Relaxed structures from a DFT study of the Ti-terminated rock-salt TiN(111) / Al-terminated θ-CuAl2(110) junction

They can include metastable forms and reference structures, such as a clean host or a free molecule. Learned potentials proposed many of the starting structures, and made any amorphous part.

The stack (Al70Cu42N76Ti95), relaxed in r2SCAN under constraints:
283
Lattice="12.9287 0 0 -6.5787 11.2119 0 0 0 35" pbc="T T F"
Ti 0.004 0.017 6.5
Ti 7.823 0.607 6.5
Ti 2.714 1.197 6.5
Ti 10.533 1.788 6.5
Ti 5.423 2.378 6.5
Ti 0.314 2.968 6.5
Ti 8.133 3.558 6.5
Ti 3.024 4.148 6.5
Ti -2.086 4.738 6.5
Ti 5.733 5.328 6.5
Ti 0.624 5.918 6.5
Ti 8.443 6.508 6.5
Ti 3.334 7.098 6.5
Ti -1.776 7.689 6.5
Ti 6.044 8.279 6.5
Ti 0.934 8.869 6.5
Ti -4.175 9.459 6.5
Ti 3.644 10.049 6.5
Ti -1.465 10.639 6.5
N 9.526 0.409 7.728
N 4.416 0.999 7.728
N -0.693 1.589 7.728
N 7.126 2.179 7.728
N 2.017 2.769 7.728
N 9.836 3.359 7.728
N 4.726 3.949 7.728
N -0.383 4.539 7.728
N 7.436 5.13 7.728
N 2.327 5.72 7.728
N -2.783 6.31 7.728
N 5.037 6.9 7.728
N -0.073 7.49 7.728
N 7.746 8.08 7.728
N 2.637 8.67 7.728
N -2.473 9.26 7.728
N 5.347 9.85 7.728
N 0.237 10.44 7.728
N -4.872 11.03 7.728
Ti 11.228 0.21 8.957
Ti 6.119 0.8 8.957
Ti 1.01 1.39 8.957
Ti 8.829 1.98 8.957
Ti 3.719 2.571 8.957
Ti -1.39 3.161 8.957
Ti 6.429 3.751 8.957
Ti 1.32 4.341 8.957
Ti 9.139 4.931 8.957
Ti 4.03 5.521 8.957
Ti -1.08 6.111 8.957
Ti 6.739 6.701 8.957
Ti 1.63 7.291 8.957
Ti -3.48 7.881 8.957
Ti 4.34 8.471 8.957
Ti -0.77 9.062 8.957
Ti 7.049 9.652 8.957
Ti 1.94 10.242 8.957
Ti -3.169 10.832 8.957
N 0.003 0.012 10.185
N 7.822 0.602 10.185
N 2.712 1.192 10.185
N 10.532 1.782 10.185
N 5.422 2.372 10.185
N 0.313 2.962 10.185
N 8.132 3.552 10.185
N 3.022 4.142 10.185
N -2.087 4.732 10.185
N 5.732 5.322 10.185
N 0.623 5.912 10.185
N 8.442 6.503 10.185
N 3.333 7.093 10.185
N -1.777 7.683 10.185
N 6.042 8.273 10.185
N 0.933 8.863 10.185
N -4.177 9.453 10.185
N 3.643 10.043 10.185
N -1.467 10.633 10.185
Ti 9.522 0.409 11.423
Ti 4.417 1.001 11.423
Ti -0.694 1.589 11.419
Ti 7.129 2.174 11.428
Ti 2.011 2.769 11.439
Ti 9.831 3.351 11.442
Ti 4.726 3.936 11.424
Ti -0.384 4.53 11.422
Ti 7.435 5.126 11.428
Ti 2.326 5.711 11.425
Ti -2.785 6.296 11.422
Ti 5.031 6.888 11.422
Ti -0.084 7.483 11.425
Ti 7.741 8.073 11.419
Ti 2.639 8.665 11.416
Ti -2.47 9.26 11.426
Ti 5.35 9.849 11.437
Ti 0.24 10.429 11.428
Ti -4.872 11.021 11.417
N 6.123 0.795 12.645
N 4.028 5.505 12.648
N -1.088 6.103 12.648
N 6.733 6.697 12.65
N 1.623 7.28 12.64
N -3.487 7.876 12.642
N 4.336 8.458 12.645
N -0.772 9.056 12.645
N 1.945 10.232 12.646
N -3.166 10.832 12.644
N 11.227 0.207 12.653
N 1.004 1.385 12.652
N 8.829 1.985 12.659
N 3.725 2.568 12.653
N -1.39 3.156 12.658
N 6.437 3.747 12.656
N 1.322 4.33 12.657
N 9.132 4.929 12.66
N 7.044 9.647 12.65
Ti 0.007 0.01 13.891
Ti 7.849 0.617 13.878
Ti 2.729 1.195 13.888
Ti 10.529 1.765 13.903
Ti 5.42 2.373 13.901
Ti 0.304 2.972 13.911
Ti 8.149 3.552 13.938
Ti 3.023 4.119 13.924
Ti -2.104 4.732 13.904
Ti 5.73 5.316 13.9
Ti 0.616 5.869 13.886
Ti 8.431 6.489 13.903
Ti 3.336 7.088 13.892
Ti -1.77 7.707 13.898
Ti 6.031 8.274 13.916
Ti 0.908 8.848 13.889
Ti -4.204 9.464 13.873
Ti 3.644 10.021 13.891
Ti -1.448 10.611 13.897
N 9.538 0.398 15.143
N 4.433 0.999 15.117
N -0.708 1.579 15.131
N 7.16 2.171 15.129
N 4.725 3.919 15.148
N 7.435 5.125 15.13
N 2.312 5.683 15.097
N -2.81 6.316 15.105
N 5.029 6.89 15.136
N -0.098 7.491 15.125
N 7.714 8.086 15.115
N 2.626 8.623 15.096
N -2.452 9.258 15.119
N 5.352 9.816 15.133
N 0.24 10.406 15.114
N -4.861 11.034 15.111
N 2.031 2.776 15.169
N 9.807 3.354 15.187
N -0.385 4.525 15.151
Ti 6.158 0.775 16.188
Ti 1.014 1.388 16.209
Ti -1.42 3.164 16.249
Ti 6.445 3.728 16.248
Ti 4.015 5.497 16.216
Ti -1.119 6.111 16.189
Ti 1.591 7.249 16.195
Ti -3.512 7.919 16.176
Ti 1.968 10.182 16.165
Ti -3.133 10.837 16.195
Ti 11.247 0.164 16.253
Ti 6.725 6.717 16.272
Ti 4.277 8.421 16.33
Ti 7.101 9.679 16.314
Ti 8.828 1.912 16.395
Ti 3.747 2.527 16.386
Ti 1.29 4.368 16.382
Ti 9.121 4.986 16.396
Ti -0.777 9.047 16.538
Al -2.297 7.202 18.339
Al 0.822 10.961 18.34
Cu 4.976 0.106 18.448
Al 2.444 0.841 18.405
Cu 0.305 2.517 18.431
Al 2.619 6.08 18.427
Al 5.739 8.997 18.415
Cu 12.728 0.17 18.53
Al 10.896 1.833 18.458
Cu 6.769 2.208 18.513
Cu 4.745 4.365 18.463
Cu -1.742 4.701 18.49
Al 7.065 5.03 18.498
Cu 0.095 6.744 18.461
Cu 1.631 8.643 18.465
Cu -3.195 9.476 18.481
Cu 3.455 10.474 18.526
Cu 8.98 3.441 18.637
Cu 2.528 3.462 18.576
Cu 5.229 6.678 18.596
Cu 7.983 7.596 18.561
Al 4.481 2.275 19.513
Al 0.556 4.588 19.53
Al -0.751 9.067 19.52
Al 3.68 8.17 19.724
Al -5.218 9.968 19.737
Al 9.163 5.624 19.817
Al 8.841 1.277 19.854
Al 6.355 0.664 20.679
Al -1.301 6.235 20.683
Al 1.304 7.074 20.71
Al 4.935 10.28 20.744
Al -2.824 11.02 20.704
Al -0.558 1.616 20.786
Al 2.056 2.166 20.81
Al 7.516 3.415 20.836
Al 10.492 3.488 20.819
Al 2.997 4.727 20.818
Al 5.624 5.264 20.817
Al 6.495 7.821 20.767
Al -3.372 8.216 20.783
Al 1.84 9.893 20.783
Al 4.818 2.656 22.171
Al 0.245 4.231 22.181
Al -0.757 9.049 22.161
Al 8.491 5.844 22.349
Al 3.878 7.429 22.278
Al -5.389 10.664 22.289
Al 9.505 1.038 22.368
Cu 5.315 0.234 22.886
Cu 11.806 0.243 22.886
Cu 0.72 1.839 22.902
Cu 7.134 1.848 22.86
Cu 2.532 3.438 22.946
Cu 9.002 3.444 22.916
Cu -2.067 5.041 22.864
Cu 4.339 5.045 22.909
Cu 6.189 6.64 22.896
Cu -0.248 6.656 22.887
Cu 8.019 8.244 22.868
Cu 1.556 8.274 22.879
Cu -3.065 9.824 22.88
Cu 3.401 9.849 22.86
Al 3.02 1.04 23.65
Al 11.315 2.641 23.65
Al 6.681 4.243 23.65
Al 2.047 5.845 23.65
Al -2.587 7.446 23.65
Al 5.708 9.048 23.65
Al 1.075 10.65 23.65
Al 10.378 0.018 25.004
Al 0.295 0.459 25.004
Al 5.744 1.62 25.004
Al 8.59 2.061 25.004
Al 1.11 3.222 25.004
Al 3.957 3.663 25.004
Al 9.405 4.824 25.004
Al -0.677 5.264 25.004
Al 4.771 6.425 25.004
Al 7.618 6.866 25.004
Al 0.138 8.027 25.004
Al 2.984 8.468 25.004
Al -4.496 9.629 25.004
Al -1.65 10.069 25.004
Al 3.02 1.04 26.358
Al 11.315 2.641 26.358
Al 6.681 4.243 26.358
Al 2.047 5.845 26.358
Al -2.587 7.446 26.358
Al 5.708 9.048 26.358
Al 1.075 10.65 26.358
Cu 5.336 0.239 27.112
Cu 11.801 0.239 27.112
Cu 0.703 1.841 27.112
Cu 7.167 1.841 27.112
Cu 2.533 3.442 27.112
Cu 8.998 3.442 27.112
Cu -2.1 5.044 27.112
Cu 4.364 5.044 27.112
Cu -0.27 6.646 27.112
Cu 6.195 6.646 27.112
Cu 1.561 8.247 27.112
Cu 8.025 8.247 27.112
Cu -3.073 9.849 27.112
Cu 3.391 9.849 27.112
Al 9.484 1.04 27.866
Al 4.85 2.641 27.866
Al 0.216 4.243 27.866
Al 8.511 5.845 27.866
Al 3.878 7.446 27.866
Al -0.756 9.048 27.866
Al -5.39 10.65 27.866

The stack (Al68Cu41N76Ti95), relaxed in r2SCAN under constraints:
280
Lattice="12.9287 0 0 -6.5787 11.2119 0 0 0 35" pbc="T T F"
Ti 0.004 0.017 6.5
Ti 7.823 0.607 6.5
Ti 2.714 1.197 6.5
Ti 10.533 1.788 6.5
Ti 5.423 2.378 6.5
Ti 0.314 2.968 6.5
Ti 8.133 3.558 6.5
Ti 3.024 4.148 6.5
Ti -2.086 4.738 6.5
Ti 5.733 5.328 6.5
Ti 0.624 5.918 6.5
Ti 8.443 6.508 6.5
Ti 3.334 7.098 6.5
Ti -1.776 7.689 6.5
Ti 6.044 8.279 6.5
Ti 0.934 8.869 6.5
Ti -4.175 9.459 6.5
Ti 3.644 10.049 6.5
Ti -1.465 10.639 6.5
N 9.526 0.409 7.728
N 4.416 0.999 7.728
N -0.693 1.589 7.728
N 7.126 2.179 7.728
N 2.017 2.769 7.728
N 9.836 3.359 7.728
N 4.726 3.949 7.728
N -0.383 4.539 7.728
N 7.436 5.13 7.728
N 2.327 5.72 7.728
N -2.783 6.31 7.728
N 5.037 6.9 7.728
N -0.073 7.49 7.728
N 7.746 8.08 7.728
N 2.637 8.67 7.728
N -2.473 9.26 7.728
N 5.347 9.85 7.728
N 0.237 10.44 7.728
N -4.872 11.03 7.728
Ti 11.228 0.21 8.957
Ti 6.119 0.8 8.957
Ti 1.01 1.39 8.957
Ti 8.829 1.98 8.957
Ti 3.719 2.571 8.957
Ti -1.39 3.161 8.957
Ti 6.429 3.751 8.957
Ti 1.32 4.341 8.957
Ti 9.139 4.931 8.957
Ti 4.03 5.521 8.957
Ti -1.08 6.111 8.957
Ti 6.739 6.701 8.957
Ti 1.63 7.291 8.957
Ti -3.48 7.881 8.957
Ti 4.34 8.471 8.957
Ti -0.77 9.062 8.957
Ti 7.049 9.652 8.957
Ti 1.94 10.242 8.957
Ti -3.169 10.832 8.957
N 0.003 0.012 10.185
N 7.822 0.602 10.185
N 2.712 1.192 10.185
N 10.532 1.782 10.185
N 5.422 2.372 10.185
N 0.313 2.962 10.185
N 8.132 3.552 10.185
N 3.022 4.142 10.185
N -2.087 4.732 10.185
N 5.732 5.322 10.185
N 0.623 5.912 10.185
N 8.442 6.503 10.185
N 3.333 7.093 10.185
N -1.777 7.683 10.185
N 6.042 8.273 10.185
N 0.933 8.863 10.185
N -4.177 9.453 10.185
N 3.643 10.043 10.185
N -1.467 10.633 10.185
Ti 9.529 0.402 11.425
Ti 4.414 0.997 11.415
Ti -0.691 1.581 11.425
Ti 7.128 2.176 11.421
Ti 2.015 2.763 11.428
Ti 9.833 3.356 11.431
Ti 4.73 3.94 11.426
Ti -0.388 4.532 11.413
Ti 7.432 5.131 11.427
Ti 2.325 5.715 11.421
Ti -2.792 6.301 11.425
Ti 5.038 6.898 11.437
Ti -0.08 7.483 11.419
Ti 7.741 8.079 11.438
Ti 2.647 8.662 11.419
Ti -2.481 9.256 11.429
Ti 5.346 9.838 11.435
Ti 0.232 10.433 11.415
Ti -4.88 11.016 11.423
N 6.116 0.796 12.635
N 1.002 1.379 12.648
N 3.719 2.572 12.648
N 1.327 4.329 12.647
N -1.091 6.11 12.64
N 1.634 7.281 12.638
N -0.782 9.057 12.641
N 1.946 10.233 12.638
N 11.224 0.202 12.657
N 8.835 1.978 12.65
N -1.393 3.147 12.652
N 6.435 3.755 12.653
N 9.133 4.932 12.654
N 4.033 5.511 12.658
N 6.736 6.697 12.67
N -3.491 7.881 12.662
N 4.345 8.456 12.665
N 7.05 9.637 12.672
N -3.179 10.821 12.65
Ti 7.835 0.614 13.869
Ti 2.715 1.195 13.874
Ti 10.525 1.77 13.921
Ti 5.414 2.378 13.875
Ti 0.303 2.963 13.892
Ti 8.147 3.543 13.907
Ti 3.033 4.142 13.923
Ti -2.082 4.722 13.875
Ti 5.734 5.323 13.933
Ti 0.62 5.887 13.859
Ti 8.439 6.512 13.921
Ti 3.342 7.082 13.914
Ti -1.801 7.704 13.911
Ti 6.034 8.265 13.942
Ti 0.916 8.851 13.863
Ti -4.183 9.441 13.944
Ti 3.655 10.019 13.906
Ti -1.468 10.621 13.884
Ti 6.345 11.207 13.888
N 9.538 0.388 15.133
N 4.409 1.001 15.087
N -0.712 1.582 15.139
N 7.157 2.175 15.1
N 2.019 2.772 15.134
N -0.374 4.514 15.105
N 7.441 5.124 15.144
N 2.337 5.699 15.121
N -2.805 6.327 15.134
N -0.108 7.493 15.067
N 2.621 8.635 15.121
N 0.227 10.426 15.058
N -4.867 11.019 15.126
N 9.824 3.331 15.156
N 4.739 3.935 15.155
N 5.035 6.882 15.176
N 7.754 8.078 15.185
N -2.478 9.252 15.173
N 5.333 9.811 15.162
Ti 6.129 0.802 16.137
Ti -1.096 6.077 16.138
Ti 1.007 1.371 16.211
Ti 6.464 3.72 16.241
Ti 1.55 7.272 16.184
Ti 1.91 10.21 16.167
Ti -3.159 10.862 16.25
Ti 11.254 0.172 16.309
Ti 3.741 2.552 16.301
Ti -1.397 3.184 16.266
Ti 1.305 4.351 16.275
Ti 9.137 4.933 16.251
Ti 4.052 5.48 16.346
Ti 6.75 6.684 16.328
Ti 4.282 8.427 16.344
Ti -0.752 9.081 16.344
Ti 7.042 9.668 16.303
Ti 8.823 1.893 16.409
Ti -3.486 7.885 16.442
Al 0.521 10.963 18.339
Cu 4.774 0.625 18.409
Al 2.537 1.429 18.387
Cu 6.69 2.237 18.386
Cu 0.268 2.507 18.424
Cu -2.277 5.356 18.377
Al 2.543 6.348 18.45
Al -0.597 7.27 18.36
Cu 1.364 8.696 18.431
Cu 3.072 10.744 18.441
Al 10.785 1.922 18.455
Cu 8.686 3.668 18.468
Cu 2.39 3.903 18.519
Cu 6.351 4.92 18.484
Cu 5.146 7.022 18.501
Cu 7.334 8.283 18.49
Cu 5.246 9.532 18.459
Cu -4.085 10.123 18.492
Al 0.3 0.113 18.731
Al 8.438 6.21 18.793
Al 4.607 3.25 19.049
Al 0.017 4.772 19.013
Al -1.822 9.443 19.039
Al 3.471 8.473 19.595
Al 8.62 1.503 19.717
Al 10.014 4.097 20.543
Al -4.065 8.707 20.535
Al 4.411 10.844 20.542
Al 3.39 0.26 20.598
Al 6.068 0.984 20.557
Al 7.14 3.705 20.553
Al 5.258 5.734 20.624
Al -2.074 6.792 20.553
Al 0.872 7.304 20.608
Al 6.056 8.445 20.629
Al -0.957 2.191 20.72
Al 1.729 2.527 20.656
Al 2.531 5.125 20.748
Al 1.532 10.125 20.661
Al 8.109 6.269 21.791
Al -1.245 9.447 21.832
Al -5.835 11.078 21.814
Al 4.423 3.093 21.865
Al -0.176 4.689 21.853
Al 3.465 7.828 22.141
Al 9.079 1.469 22.254
Cu 4.885 0.644 22.677
Cu 11.407 0.669 22.717
Cu 6.707 2.288 22.668
Cu 8.575 3.906 22.674
Cu 3.959 5.446 22.736
Cu -2.509 5.466 22.674
Cu 5.818 7.036 22.702
Cu -0.691 7.067 22.657
Cu 1.096 8.701 22.683
Cu 7.57 8.681 22.665
Cu -3.53 10.251 22.696
Cu 2.994 10.261 22.697
Cu 0.32 2.252 22.753
Cu 2.113 3.846 22.76
Al 2.599 1.463 23.441
Al 10.894 3.065 23.441
Al 6.26 4.666 23.441
Al 1.626 6.268 23.441
Al -3.007 7.87 23.441
Al 5.288 9.472 23.441
Al 0.654 11.073 23.441
Al 9.957 0.442 24.795
Al -0.125 0.883 24.795
Al 5.323 2.044 24.795
Al 8.17 2.484 24.795
Al 0.689 3.645 24.795
Al 3.536 4.086 24.795
Al 8.984 5.247 24.795
Al -1.098 5.688 24.795
Al 4.351 6.849 24.795
Al 7.197 7.289 24.795
Al -0.283 8.45 24.795
Al 2.563 8.891 24.795
Al -4.917 10.052 24.795
Al -2.07 10.493 24.795
Al 2.599 1.463 26.149
Al 10.894 3.065 26.149
Al 6.26 4.666 26.149
Al 1.626 6.268 26.149
Al -3.007 7.87 26.149
Al 5.288 9.472 26.149
Al 0.654 11.073 26.149
Cu 4.916 0.662 26.903
Cu 11.38 0.662 26.903
Cu 0.282 2.264 26.903
Cu 6.746 2.264 26.903
Cu 2.113 3.866 26.903
Cu 8.577 3.866 26.903
Cu -2.521 5.467 26.903
Cu 3.943 5.467 26.903
Cu -0.691 7.069 26.903
Cu 5.774 7.069 26.903
Cu 1.14 8.671 26.903
Cu 7.604 8.671 26.903
Cu -3.494 10.272 26.903
Cu 2.971 10.272 26.903
Al 9.063 1.463 27.656
Al 4.429 3.065 27.656
Al -0.204 4.666 27.656
Al 8.091 6.268 27.656
Al 3.457 7.87 27.656
Al -1.177 9.472 27.656
Al -5.811 11.073 27.656

The stack (Al68Cu41N76Ti95), relaxed in r2SCAN under constraints:
280
Lattice="12.9287 0 0 -6.5787 11.2119 0 0 0 35" pbc="T T F"
Ti 0.004 0.017 6.5
Ti 7.823 0.607 6.5
Ti 2.714 1.197 6.5
Ti 10.533 1.788 6.5
Ti 5.423 2.378 6.5
Ti 0.314 2.968 6.5
Ti 8.133 3.558 6.5
Ti 3.024 4.148 6.5
Ti -2.086 4.738 6.5
Ti 5.733 5.328 6.5
Ti 0.624 5.918 6.5
Ti 8.443 6.508 6.5
Ti 3.334 7.098 6.5
Ti -1.776 7.689 6.5
Ti 6.044 8.279 6.5
Ti 0.934 8.869 6.5
Ti -4.175 9.459 6.5
Ti 3.644 10.049 6.5
Ti -1.465 10.639 6.5
N 9.526 0.409 7.728
N 4.416 0.999 7.728
N -0.693 1.589 7.728
N 7.126 2.179 7.728
N 2.017 2.769 7.728
N 9.836 3.359 7.728
N 4.726 3.949 7.728
N -0.383 4.539 7.728
N 7.436 5.13 7.728
N 2.327 5.72 7.728
N -2.783 6.31 7.728
N 5.037 6.9 7.728
N -0.073 7.49 7.728
N 7.746 8.08 7.728
N 2.637 8.67 7.728
N -2.473 9.26 7.728
N 5.347 9.85 7.728
N 0.237 10.44 7.728
N -4.872 11.03 7.728
Ti 11.228 0.21 8.957
Ti 6.119 0.8 8.957
Ti 1.01 1.39 8.957
Ti 8.829 1.98 8.957
Ti 3.719 2.571 8.957
Ti -1.39 3.161 8.957
Ti 6.429 3.751 8.957
Ti 1.32 4.341 8.957
Ti 9.139 4.931 8.957
Ti 4.03 5.521 8.957
Ti -1.08 6.111 8.957
Ti 6.739 6.701 8.957
Ti 1.63 7.291 8.957
Ti -3.48 7.881 8.957
Ti 4.34 8.471 8.957
Ti -0.77 9.062 8.957
Ti 7.049 9.652 8.957
Ti 1.94 10.242 8.957
Ti -3.169 10.832 8.957
N 0.003 0.012 10.185
N 7.822 0.602 10.185
N 2.712 1.192 10.185
N 10.532 1.782 10.185
N 5.422 2.372 10.185
N 0.313 2.962 10.185
N 8.132 3.552 10.185
N 3.022 4.142 10.185
N -2.087 4.732 10.185
N 5.732 5.322 10.185
N 0.623 5.912 10.185
N 8.442 6.503 10.185
N 3.333 7.093 10.185
N -1.777 7.683 10.185
N 6.042 8.273 10.185
N 0.933 8.863 10.185
N -4.177 9.453 10.185
N 3.643 10.043 10.185
N -1.467 10.633 10.185
Ti 9.527 0.4 11.434
Ti 4.42 0.989 11.43
Ti -0.702 1.576 11.429
Ti 7.127 2.176 11.434
Ti 2.019 2.756 11.413
Ti 9.829 3.354 11.429
Ti 4.728 3.94 11.422
Ti -0.388 4.532 11.415
Ti 7.43 5.117 11.421
Ti 2.327 5.718 11.417
Ti -2.791 6.309 11.415
Ti 5.04 6.899 11.427
Ti -0.071 7.49 11.417
Ti 7.742 8.079 11.434
Ti 2.638 8.667 11.435
Ti -2.475 9.254 11.425
Ti 5.341 9.843 11.43
Ti 0.239 10.44 11.42
Ti -4.88 11.025 11.427
N 1.007 1.375 12.648
N 3.724 2.55 12.648
N -1.403 3.152 12.647
N 1.319 4.329 12.627
N 9.132 4.925 12.646
N 4.027 5.519 12.645
N -1.086 6.107 12.628
N 1.638 7.289 12.645
N -0.763 9.068 12.642
N 11.218 0.205 12.664
N 6.122 0.795 12.657
N 8.83 1.979 12.665
N 6.433 3.738 12.658
N 6.728 6.698 12.652
N -3.486 7.889 12.65
N 4.337 8.465 12.668
N 7.049 9.641 12.665
N 1.944 10.244 12.658
N -3.176 10.821 12.657
Ti 7.822 0.615 13.913
Ti 2.718 1.174 13.905
Ti 10.521 1.794 13.941
Ti 5.424 2.363 13.912
Ti 0.291 2.944 13.87
Ti 8.134 3.543 13.927
Ti 3.024 4.114 13.865
Ti -2.086 4.718 13.88
Ti 5.736 5.308 13.882
Ti 0.636 5.926 13.864
Ti 8.438 6.514 13.877
Ti 3.325 7.098 13.932
Ti -1.787 7.685 13.857
Ti 6.021 8.273 13.925
Ti 0.955 8.852 13.893
Ti -4.173 9.46 13.935
Ti 3.657 10.031 13.92
Ti -1.474 10.639 13.91
Ti 6.341 11.199 13.886
N 9.526 0.422 15.149
N -0.722 1.589 15.136
N 2.018 2.746 15.095
N 4.724 3.906 15.076
N -0.403 4.525 15.065
N 7.443 5.123 15.126
N 2.32 5.704 15.121
N -2.789 6.332 15.08
N 5.012 6.887 15.149
N -0.039 7.476 15.078
N 0.238 10.44 15.111
N -4.874 11.011 15.139
N 4.421 0.973 15.159
N 7.142 2.178 15.172
N 9.833 3.35 15.182
N 7.748 8.071 15.153
N 2.628 8.644 15.188
N -2.476 9.28 15.153
N 5.327 9.807 15.167
Ti 1.285 4.303 16.144
Ti -1.073 6.127 16.132
Ti 0.977 1.404 16.185
Ti 9.156 4.982 16.208
Ti 4.021 5.446 16.203
Ti 6.716 6.678 16.247
Ti -0.738 9.03 16.157
Ti 1.93 10.256 16.227
Ti 11.228 0.169 16.25
Ti 6.129 0.776 16.315
Ti 3.697 2.543 16.268
Ti 6.425 3.751 16.261
Ti -3.441 7.899 16.312
Ti 7.025 9.637 16.299
Ti 8.832 1.965 16.428
Ti -1.384 3.207 16.378
Ti 1.592 7.217 16.406
Ti 4.312 8.444 16.398
Ti -3.189 10.84 16.414
Al 0.095 5.242 18.328
Al 8.385 6.687 18.338
Al 1.009 0.189 18.443
Cu 0.513 2.842 18.425
Al 4.685 3.752 18.372
Cu 2.453 4.594 18.435
Cu -2.302 5.811 18.429
Cu -0.515 7.599 18.432
Cu 1.253 9.212 18.439
Al -1.165 10.173 18.417
Cu 3.195 10.813 18.367
Cu 11.628 1.249 18.49
Cu 8.715 4.173 18.525
Cu 4.271 6.346 18.511
Cu 6.18 7.761 18.505
Cu -4.662 9.181 18.526
Cu 4.914 1.289 18.554
Cu 6.902 2.718 18.553
Al 7.623 0.494 18.873
Al 5.267 9.879 18.964
Al 2.727 2.087 19.125
Al -1.974 3.44 19.273
Al 6.499 5.273 19.28
Al 2.044 7.045 19.288
Al -2.671 8.196 19.42
Al 2.72 9.533 20.522
Al 10.238 0.93 20.552
Al 0.101 1.482 20.624
Al 8.366 2.925 20.637
Al 1.059 4.151 20.598
Al 3.78 4.863 20.631
Al 9.274 5.608 20.637
Al -0.89 6.238 20.634
Al 4.678 7.56 20.624
Al -0.057 8.982 20.621
Al 5.532 2.634 20.695
Al 7.528 7.859 20.671
Al -4.57 10.532 20.695
Al -1.876 11.171 20.714
Al 7.489 0.437 21.802
Al 5.542 10.035 21.837
Al 2.86 2.017 21.9
Al -1.796 3.605 22.001
Al 6.52 5.237 21.973
Al 1.906 6.861 22.008
Al -2.755 8.45 22.061
Cu 11.637 1.196 22.706
Cu 0.541 2.828 22.693
Cu 7.002 2.832 22.726
Cu 2.376 4.438 22.708
Cu 8.828 4.418 22.743
Cu -2.259 6.016 22.724
Cu 4.21 6.056 22.74
Cu -0.421 7.63 22.705
Cu 6.038 7.639 22.719
Cu -5.096 9.246 22.746
Cu 1.389 9.274 22.7
Cu 3.22 10.836 22.685
Cu -3.239 10.853 22.749
Cu 5.192 1.238 22.752
Al 1.027 0.43 23.458
Al 9.322 2.032 23.458
Al 4.688 3.634 23.458
Al 0.054 5.235 23.458
Al 8.349 6.837 23.458
Al 3.715 8.439 23.458
Al -0.918 10.04 23.458
Al 3.751 1.011 24.812
Al 6.597 1.451 24.812
Al -0.883 2.612 24.812
Al 1.964 3.053 24.812
Al 7.412 4.214 24.812
Al -2.67 4.655 24.812
Al 2.778 5.816 24.812
Al 5.625 6.256 24.812
Al -1.855 7.417 24.812
Al 0.991 7.858 24.812
Al 6.44 9.019 24.812
Al -3.643 9.46 24.812
Al 1.806 10.621 24.812
Al 4.652 11.062 24.812
Al 1.027 0.43 26.166
Al 9.322 2.032 26.166
Al 4.688 3.634 26.166
Al 0.054 5.235 26.166
Al 8.349 6.837 26.166
Al 3.715 8.439 26.166
Al -0.918 10.04 26.166
Cu 5.174 1.231 26.919
Cu 11.639 1.231 26.919
Cu 0.54 2.833 26.919
Cu 7.005 2.833 26.919
Cu 2.371 4.434 26.919
Cu 8.835 4.434 26.919
Cu -2.263 6.036 26.919
Cu 4.202 6.036 26.919
Cu -0.432 7.638 26.919
Cu 6.032 7.638 26.919
Cu -5.066 9.239 26.919
Cu 1.399 9.239 26.919
Cu -3.235 10.841 26.919
Cu 3.229 10.841 26.919
Al 7.491 0.43 27.673
Al 2.857 2.032 27.673
Al -1.776 3.634 27.673
Al 6.519 5.235 27.673
Al 1.885 6.837 27.673
Al -2.749 8.439 27.673
Al 5.546 10.04 27.673
